Relaxed structures: amorphous Hf77La23 oxynitride with 30% N

A learned potential made each cell by melting and quenching, and DFT then relaxed it at 0 K.

A cell of the glass, with its volume free (Hf30La9N19O45), relaxed in r2SCAN+rVV10:
103
Lattice="11.3183 0 0 0 11.3183 0 0 0 11.3183" pbc="T T T"
O 6.415 4.203 0.113
O 0.143 9.793 0.346
Hf 6.773 8.335 0.402
Hf 1.033 2.406 0.531
Hf 9.401 10.193 0.466
N 4.694 8.892 0.576
O 3.234 5.791 0.751
O 8.886 8.125 0.838
Hf 2.201 10.18 0.844
O 7.367 10.241 0.93
O 10.481 2.468 1.109
O 3.053 2.789 1.172
O 10.421 5.822 1.569
O 1.267 0.672 1.706
O 8.421 3.795 1.826
Hf 4.007 7.441 1.938
Hf 6.861 5.144 2.033
N 6.198 7.129 2.004
O 2.188 8.599 2.098
O 9.659 11.261 2.068
O 1.044 3.793 2.247
Hf 10.343 3.995 2.549
Hf 2.936 4.492 2.523
O 5.065 4.478 2.526
La 5.822 10.65 2.609
O 3.452 10.725 2.577
Hf 3.14 1.418 2.69
O 5.157 1.478 2.828
La 0.293 7.312 2.886
Hf 11.037 0.474 3.336
N 2.521 6.28 3.281
O 0.306 9.845 3.698
O 4.228 8.383 3.846
O 10.544 2.419 3.991
O 3.212 2.999 3.974
N 7.558 5.273 4.019
Hf 2.359 9.871 4.115
O 1.756 0.659 4.162
O 10.844 5.278 4.151
La 5.939 3.306 4.447
O 9.235 7.697 4.391
La 6.637 7.52 4.519
N 6.561 10.157 4.818
O 9.912 0.133 5.109
Hf 9.259 5.762 5.146
Hf 3.255 6.897 5.055
O 7.806 1.966 5.228
O 5.003 5.904 5.3
N 1.52 8.237 5.491
Hf 7.853 0.067 5.796
La 10.343 9.111 5.818
N 3.337 10.574 5.8
Hf 9.981 2.25 5.961
La 2.635 1.78 6.07
O 2.42 5.488 6.324
O 4.797 3.041 6.383
O 9.34 4.081 6.462
Hf 5.272 9.868 6.513
N 10.08 6.74 6.815
O 3.939 8.004 6.811
O 6.497 8.24 6.913
Hf 0.769 6.467 7
N 0.473 2.227 7.075
N 6.355 0.199 7.25
Hf 2.379 9.289 7.17
O 8.608 9.85 7.337
O 9.122 1.085 7.483
La 4.47 5.498 7.582
Hf 5.626 2.024 7.902
O 7.767 5.963 8.011
O 1.28 7.877 8.249
N 0.878 10.576 8.237
Hf 9.692 5.014 8.294
Hf 7.887 8.069 8.417
O 4.077 10.052 8.394
N 3.816 1.607 8.556
N 0.397 5.328 8.621
Hf 10.873 0.855 8.689
Hf 1.088 3.397 8.835
O 5.834 3.947 8.8
Hf 7.799 11.257 8.893
O 10.224 3.075 9.118
O 2.962 4.279 9.176
O 3.571 6.866 9.431
Hf 2.681 0.177 9.453
N 9.745 8.193 9.552
O 7.001 9.588 9.616
O 6.776 1.553 9.677
Hf 0.377 8.982 9.724
Hf 6.939 5.353 9.813
N 1.102 1.545 9.942
Hf 4.334 8.63 9.872
N 6.356 7.245 9.996
N 9.463 0.188 10.146
N 8.914 5.162 10.304
N 2.433 9.428 10.293
Hf 2.084 5.843 10.367
La 4.575 2.837 10.75
O 1.076 4.147 10.873
O 0.641 7.158 10.928
La 8.667 2.708 11.028
Hf 9.947 6.745 11.093
O 3.396 0.471 11.309

A cell of the glass, with its volume free (Hf29La9N19O43), relaxed in r2SCAN+rVV10:
100
Lattice="11.2443 0 0 0 11.2443 0 0 0 11.2443" pbc="T T T"
O 4.287 0.026 0.132
N 3.21 8.002 0.196
O 9.689 2.017 0.358
Hf 9.402 3.987 0.437
Hf 7.949 9.782 0.401
Hf 10.679 8.284 0.472
Hf 2.706 9.928 0.533
N 0.327 6.454 0.824
O 6.853 6.588 0.906
Hf 11.086 0.63 0.993
O 7.575 3.417 1.008
Hf 5.275 7.835 1.041
O 0.76 9.749 1.151
Hf 2.48 6.397 1.26
Hf 2.99 2.411 1.38
N 7.595 0.366 1.454
O 9.244 8.772 1.754
N 6.478 9.218 1.756
N 1.684 1.043 1.886
Hf 5.442 11.013 1.854
O 2.297 4.302 1.988
N 9.696 4.443 2.388
N 4.25 6.598 2.414
N 3.732 9.828 2.471
N 4.32 1.46 2.625
O 10.266 0.963 2.81
Hf 0.042 5.558 2.786
O 5.601 3.844 3.044
Hf 7.612 4.129 2.967
O 1.79 7.3 3.121
La 7.866 7.814 3.338
Hf 8.423 0.479 3.364
O 10.226 6.959 3.685
Hf 3.764 8.022 3.82
Hf 2.875 0.209 3.86
O 6.372 11.194 3.863
Hf 5.699 2.015 4.037
N 7.751 2.376 3.99
La 3.634 4.6 4.016
La 0.257 8.855 4.249
O 8.983 9.863 4.196
O 7.713 5.643 4.427
O 0.574 4.637 4.51
O 5.776 8.36 4.522
La 0.065 2.134 4.624
O 1.036 11.069 4.552
O 2.493 2.132 4.812
O 3.332 9.676 5.114
O 3.749 6.565 5.327
O 4.507 0.683 5.433
O 9.429 0.854 5.543
Hf 5.59 10.113 5.549
O 5.35 3.225 5.578
La 9.922 5.78 5.752
O 0.781 7.331 5.952
Hf 9.028 10.227 6.222
O 9.208 8.105 6.265
Hf 3.748 2.385 6.527
O 3.023 4.219 6.484
La 7.784 2.162 6.671
Hf 2.167 6.121 6.718
La 6.022 6.519 6.67
O 9.98 3.456 6.803
N 7.155 10.661 6.796
O 5.169 8.781 7.071
O 7.454 4.603 7.467
La 2.88 9.657 7.547
N 10.335 10.069 7.844
O 2.813 1.413 8.052
O 5.215 2.501 8.108
O 1.153 5.099 8.101
N 2.951 7.377 8.062
O 10 6.179 8.207
O 7.478 7.825 8.28
Hf 9.57 8.115 8.387
Hf 9.353 4.209 8.589
O 4.666 10.793 8.554
Hf 6.328 9.663 8.698
N 8.179 2.561 9.082
N 5.512 5.679 9.137
La 1.302 2.88 9.155
Hf 6.392 3.806 9.185
Hf 0.108 10.358 9.547
Hf 4.366 1.219 9.612
Hf 3.92 6.883 9.688
N 0.035 8.167 9.714
Hf 0.564 6.079 9.788
O 2.138 10.204 9.754
N 7.288 10.896 10.01
N 10.795 4.273 10.1
Hf 7.125 6.783 10.138
O 8.117 4.995 10.164
N 5.614 8.261 10.225
O 0.467 1 10.27
O 2.491 5.608 10.509
O 8.783 8.068 10.467
O 5.836 2.311 10.58
O 3.046 2.445 10.623
Hf 7.708 1.513 10.887
O 9.993 10.414 11.086

A cell of the glass, with its volume free (Hf29La8N18O43), relaxed in r2SCAN+rVV10:
98
Lattice="10.9778 0 0 0 10.9778 0 0 0 10.9778" pbc="T T T"
O 4.917 5.683 0.25
N 8.465 2.026 0.285
O 0.141 9.675 0.335
Hf 6.924 6.193 0.387
Hf 9.185 8.384 0.385
N 2.61 7.418 0.511
O 10.718 7.095 0.705
O 8.375 10.228 0.848
N 0.622 2.204 1.093
N 3.2 10.689 1.095
N 2.339 4.97 1.335
Hf 9.686 3.287 1.494
N 8.175 4.748 1.503
La 6.127 3.34 1.641
O 5 8.245 1.553
O 3.8 2.334 1.658
N 6.233 0.698 1.947
O 8.161 7.459 1.948
Hf 1.245 10.377 1.918
Hf 3.996 6.474 1.997
Hf 1.063 6.591 2.071
Hf 2.03 3.183 2.255
Hf 8.274 0.323 2.547
O 10.828 4.758 2.618
Hf 4.221 0.541 2.777
N 5.674 5.758 2.765
O 1.367 8.656 2.807
O 10.366 10.833 2.787
Hf 8.859 5.911 3.082
O 2.072 0.713 3.247
O 8.865 2.203 3.295
O 2.597 6.449 3.552
La 6.391 8.433 3.565
O 10.587 6.875 3.705
O 6.369 3.515 3.943
O 8.085 10.014 4.008
N 1.592 3.39 4.218
O 4.695 10.119 4.175
La 0.163 1.244 4.493
O 4.119 1.708 4.555
N 7.617 6.364 4.637
Hf 5.67 5.38 4.731
Hf 0.511 5.189 4.764
La 2.697 8.473 4.926
Hf 7.903 2.963 5.055
La 10.054 8.883 5.073
O 5.092 7.357 5.234
N 9.643 4.383 5.267
O 0.969 10.065 5.541
Hf 2.894 2.845 5.744
Hf 5.058 0.313 5.924
O 6.749 1.508 5.874
O 3.941 4.594 5.922
O 9.317 1.837 6.202
N 0.901 6.751 6.176
O 6.808 4.315 6.372
O 1.219 1.804 6.535
Hf 8.135 5.838 6.57
O 1.325 4.26 6.719
O 3.775 9.956 6.694
O 9.255 7.531 6.816
N 6.468 9.967 6.927
Hf 10.527 3.28 7.014
O 3.303 7.595 7.028
O 9.418 10.164 7.077
O 4.031 1.704 7.188
Hf 2.66 5.809 7.249
Hf 7.928 0.475 7.303
Hf 5.19 8.316 7.328
O 6.866 7.125 7.524
La 1.913 10.798 7.667
Hf 10.756 6.602 7.927
N 9.522 4.881 8.019
La 5.464 3.429 8.289
O 7.663 2.307 8.445
Hf 8.219 8.631 8.374
O 4.087 5.261 8.576
O 10.501 2.381 8.856
N 1.509 6.213 9.073
N 10.212 8.285 9.184
O 4.963 8.209 9.292
N 7.946 10.598 9.267
O 2.387 9.362 9.516
Hf 8.662 3.634 9.609
O 1.813 1.147 9.716
O 7.041 4.716 9.929
La 10.03 0.331 10.087
O 2.94 3.415 10.109
O 4.942 10.815 10.142
Hf 0.981 3.007 10.223
N 7.768 7.608 10.207
Hf 1.077 8.053 10.212
Hf 3.085 5.511 10.343
O 5.5 2.236 10.434
Hf 6.794 0.583 10.744
Hf 3.62 1.301 10.75
O 10.332 4.166 10.725
Hf 4.019 9.028 10.825

A cell of the glass, with its volume free (Hf29La9N19O43), relaxed in r2SCAN+rVV10:
100
Lattice="11.2173 0 0 0 11.2173 0 0 0 11.2173" pbc="T T T"
N 5.893 9.967 0.13
Hf 10.714 2.185 0.183
N 1.699 6.276 0.231
O 6.501 4.535 0.35
Hf 10.695 6.324 0.409
N 10.97 8.426 0.388
O 1.776 10.24 0.439
O 8.668 6.6 0.514
La 8.229 9.106 0.576
N 5.887 1.943 0.659
O 3.882 8.291 0.692
N 0.001 4.07 0.773
Hf 1.982 8.077 1.146
N 8.87 2.725 1.218
Hf 2.549 1.017 1.314
Hf 4.843 3.569 1.308
Hf 11.044 10.391 1.402
Hf 7.001 6.151 1.537
O 0.575 1.071 1.725
N 2.93 2.995 1.934
Hf 1.501 4.67 2.012
O 6.573 8.031 2.062
Hf 5.15 9.528 2.107
N 10.764 5.942 2.425
O 5.051 5.495 2.49
O 9.368 10.432 2.511
O 3.527 10.946 2.491
Hf 9.744 4.064 2.58
La 7.639 1.186 2.695
O 2.15 6.627 2.811
O 1.099 9.142 2.8
O 5.615 2.985 3.207
N 7.948 5.211 3.152
O 6.165 10.656 3.356
O 3.972 8.48 3.482
Hf 0.179 7.377 3.574
O 0.654 3.895 3.708
O 9.266 2.685 3.896
Hf 3.97 6.498 3.923
O 9.573 7.979 4.073
Hf 6.415 4.473 4.296
Hf 2.665 9.928 4.334
La 3.406 2.523 4.443
O 2.021 0.638 4.451
O 8.126 0.682 4.899
O 2.938 4.914 4.995
La 9.608 10.071 4.978
N 5.369 5.934 5.295
N 0.3 6.384 5.319
La 8.995 6.234 5.495
N 0.942 9.659 5.606
O 5.235 2.071 5.831
Hf 9.065 2.364 5.846
Hf 0.879 4.425 5.831
La 6.109 11.02 5.811
O 7.444 3.78 5.88
N 3.902 10.166 5.942
O 2.991 7.506 6.122
Hf 1.221 0.553 6.312
O 1.787 2.555 6.273
O 7.786 9.426 6.271
O 10.475 0.899 6.464
N 10.173 4.059 6.486
Hf 0.778 7.885 6.606
Hf 3.839 5.648 6.844
N 10.05 8.032 7.288
O 7.885 1.63 7.376
Hf 6.191 2.827 7.44
Hf 3.828 8.866 7.456
N 1.888 5.037 7.723
O 7.837 6.325 7.66
O 2.333 0.574 7.942
N 4.761 4.219 7.911
Hf 7.824 8.291 7.881
O 5.771 8.885 8.143
O 1.536 8.062 8.531
O 5.172 1.503 8.609
La 9.421 4.753 8.585
La 2.95 2.758 8.735
La 9.327 0.392 8.839
N 4.033 6.789 8.812
O 0.178 10.304 8.938
O 7.123 3.943 9.139
Hf 10.629 8.473 9.28
O 3.543 9.73 9.312
Hf 2.022 6.282 9.36
O 10.911 6.337 9.541
N 8.707 9.151 9.489
Hf 5.456 5.219 9.642
Hf 1.905 10.946 9.715
O 9.54 2.669 9.776
O 7.462 0.926 10.077
O 1.093 1.59 10.219
Hf 4.98 8.444 10.22
Hf 5.5 0.579 10.429
O 4.033 4.249 10.63
O 6.214 6.936 10.614
O 3.462 0.938 10.727
Hf 7.589 2.8 10.866
O 9.993 0.105 11.205

A cell of the glass, with its volume free (Hf30La9N19O45), relaxed in r2SCAN+rVV10:
103
Lattice="11.3135 0 0 0 11.3135 0 0 0 11.3135" pbc="T T T"
O 1.857 3.553 0.115
O 3.747 10.225 0.094
O 10.013 0.417 0.314
Hf 10.771 7.851 0.307
O 1.21 0.409 0.722
Hf 8.353 10.573 0.896
N 7.155 1.717 1.118
O 3.994 2.264 1.184
O 5.789 4.567 1.22
O 9.587 6.115 1.162
N 6.345 10.117 1.183
O 5.68 7.021 1.427
N 9.259 8.843 1.382
Hf 7.532 5.814 1.496
Hf 10.157 4.145 1.644
La 2.748 8.571 1.73
Hf 2.442 3.551 2.029
N 0.39 7.514 2.125
Hf 11.095 0.743 2.16
N 2.881 5.793 2.29
La 5.068 0.597 2.4
O 0.628 4.528 2.432
O 9.029 0.168 2.626
Hf 6.537 8.621 2.591
N 8.234 4.215 2.672
Hf 4.779 5.507 2.734
N 10.18 2.444 2.825
O 1.508 1.963 2.947
Hf 7.995 2.145 2.911
Hf 9.759 7.557 3.03
N 7.746 6.969 3.189
O 4.712 8.648 3.282
O 4.071 3.645 3.387
O 3.193 10.836 3.399
Hf 1.272 6.229 3.494
O 7.351 9.92 3.826
N 0.048 11.144 4.072
O 6.301 1.981 4.238
O 10.493 6.085 4.331
N 2.182 8.057 4.441
Hf 1.959 0.698 4.461
Hf 9.094 10.577 4.501
O 5.562 5.336 4.557
O 10.093 8.793 4.552
Hf 10.417 2.283 4.881
Hf 3.834 9.408 4.931
La 7.927 5.261 4.958
N 8.733 1.299 5.055
O 1.523 4.841 5.219
Hf 5.012 3.419 5.254
O 3.321 1.97 5.398
Hf 0.643 9.202 5.358
O 9.855 3.922 5.832
N 5.286 10.783 5.863
O 0.687 1.756 6.051
O 4.625 7.985 6.102
N 2.266 10.597 6.089
Hf 6.998 0.838 6.205
Hf 11.114 5.439 6.278
O 8.11 10.313 6.312
O 0.578 7.338 6.38
O 6.693 4.021 6.486
Hf 2.161 3.291 6.699
La 3.02 6.548 6.662
N 3.894 4.257 6.829
Hf 3.988 0.473 7.078
O 5.42 1.936 7.109
N 10.96 9.774 7.174
La 6.189 8.905 7.434
Hf 0.832 0.148 7.632
O 9.959 6.274 7.684
O 1.065 4.636 7.798
O 7.92 0.782 7.988
O 2.421 1.736 8.009
Hf 9.085 10.265 8.215
Hf 5.552 3.989 8.296
Hf 11.295 7.875 8.321
O 8.264 8.502 8.253
N 2.01 7.653 8.613
O 4.365 10.614 8.638
O 5.352 5.962 8.705
O 10.579 0.51 8.948
N 1.765 10.747 9.251
La 8.907 5.387 9.598
N 7.058 3.592 9.738
N 5.311 8.624 9.693
Hf 3.053 9.084 9.721
O 10.361 9.148 9.833
O 4.251 3.586 9.865
La 8.644 1.785 10.044
La 2.01 5.426 10.092
O 11.126 6.534 10.089
O 7.821 10.683 10.195
O 5.277 1.11 10.44
La 2.922 1.458 10.482
Hf 5.4 6.868 10.515
Hf 5.686 10.469 10.558
Hf 0.235 10.709 10.565
O 7.402 6.48 10.851
O 9.859 3.688 11.045
O 3.396 7.209 10.98
Hf 5.772 2.942 11.272
O 1.187 8.971 11.254

A cell of the glass, with its volume free (Hf30La9N19O45), relaxed in r2SCAN+rVV10:
103
Lattice="11.2996 0 0 0 11.2996 0 0 0 11.2996" pbc="T T T"
La 8.254 10.107 0.123
O 4.211 10.151 0.199
O 6.329 0.327 0.263
La 1.841 9.566 0.316
Hf 0.987 4.291 0.474
N 7.604 4.306 0.833
Hf 7.289 6.639 0.839
N 2.983 4.276 0.902
O 3.53 7.361 0.917
N 3.875 1.609 1.047
O 10.2 11.242 1.161
O 10.71 2.876 1.311
O 11.021 6.16 1.378
N 6.498 8.501 1.398
Hf 9.452 4.577 1.513
Hf 4.904 0.004 1.71
Hf 3.811 5.73 2.071
O 0.534 8.928 2.303
Hf 2.717 2.398 2.445
O 5.738 5.792 2.517
N 8.577 6.358 2.554
O 1.04 4.142 2.712
O 1.081 1.117 2.829
Hf 10.345 7.404 2.916
Hf 10.855 10.68 2.929
O 3.702 10.13 2.988
N 6.415 10.966 3.191
Hf 7.067 9.062 3.271
Hf 10.929 2.679 3.433
N 9.098 3.605 3.375
Hf 7.324 4.799 3.426
O 3.557 3.955 3.47
N 9.249 9.309 3.471
O 2.907 6.494 3.711
O 3.9 1.36 3.798
O 10.167 0.916 4.168
O 6.324 3.219 4.159
La 2.173 8.677 4.311
La 7.808 1.342 4.36
Hf 1.602 5.068 4.549
N 0.071 6.638 4.512
O 5.653 8.81 4.731
Hf 4.83 10.811 4.653
O 0.345 10.054 4.771
Hf 4.505 2.972 5.037
O 0.855 3.167 5.008
O 7.197 5.568 5.244
O 3.113 10.421 5.639
O 5.657 1.097 5.685
O 3.373 4.729 5.749
La 5.029 6.611 5.655
Hf 9.707 9.709 5.657
La 1.26 0.809 5.816
O 8.129 10.783 5.931
O 8.312 2.365 6.4
N 3.302 2.1 6.526
O 9.147 7.972 6.468
Hf 10.703 6.6 6.563
O 3.328 7.888 6.569
Hf 7.597 4.144 6.696
O 9.566 4.867 6.846
O 1.114 5.381 6.779
N 5.632 3.61 7.126
O 10.588 10.939 7.058
Hf 2.397 3.8 7.328
O 0.463 8.191 7.326
Hf 4.999 1.622 7.584
Hf 3.429 9.627 7.601
O 0.995 2.397 7.726
O 6.084 6.438 7.709
O 5.072 10.726 7.752
O 1.764 10.72 7.924
La 8.686 0.739 8.034
O 10.17 6.392 8.729
La 2.121 6.865 8.746
La 7.873 7.737 8.693
Hf 11.236 9.736 8.734
Hf 9.852 4.246 8.812
N 7.825 4.116 8.926
N 3.435 4.576 8.907
Hf 5.453 4.874 8.872
O 6.538 1.254 9.048
Hf 1.698 1.167 9.138
O 9.214 9.803 9.113
O 10.196 2.319 9.184
N 3.736 1.204 9.384
N 3.575 8.69 9.434
O 6.417 9.352 9.891
Hf 5.282 11.092 9.889
N 0.552 8.369 10.182
N 0.442 11.204 10.18
O 1.098 5.64 10.34
O 5.494 3.443 10.373
O 5.917 6.468 10.494
Hf 7.387 2.895 10.604
N 1.387 2.541 10.726
Hf 10.65 6.828 10.677
O 8.645 1.282 10.816
Hf 3.585 2.905 10.772
O 10.144 4.617 10.799
N 8.724 7.524 11.008
Hf 4.899 8.205 10.963
Hf 10.673 1.46 11.066
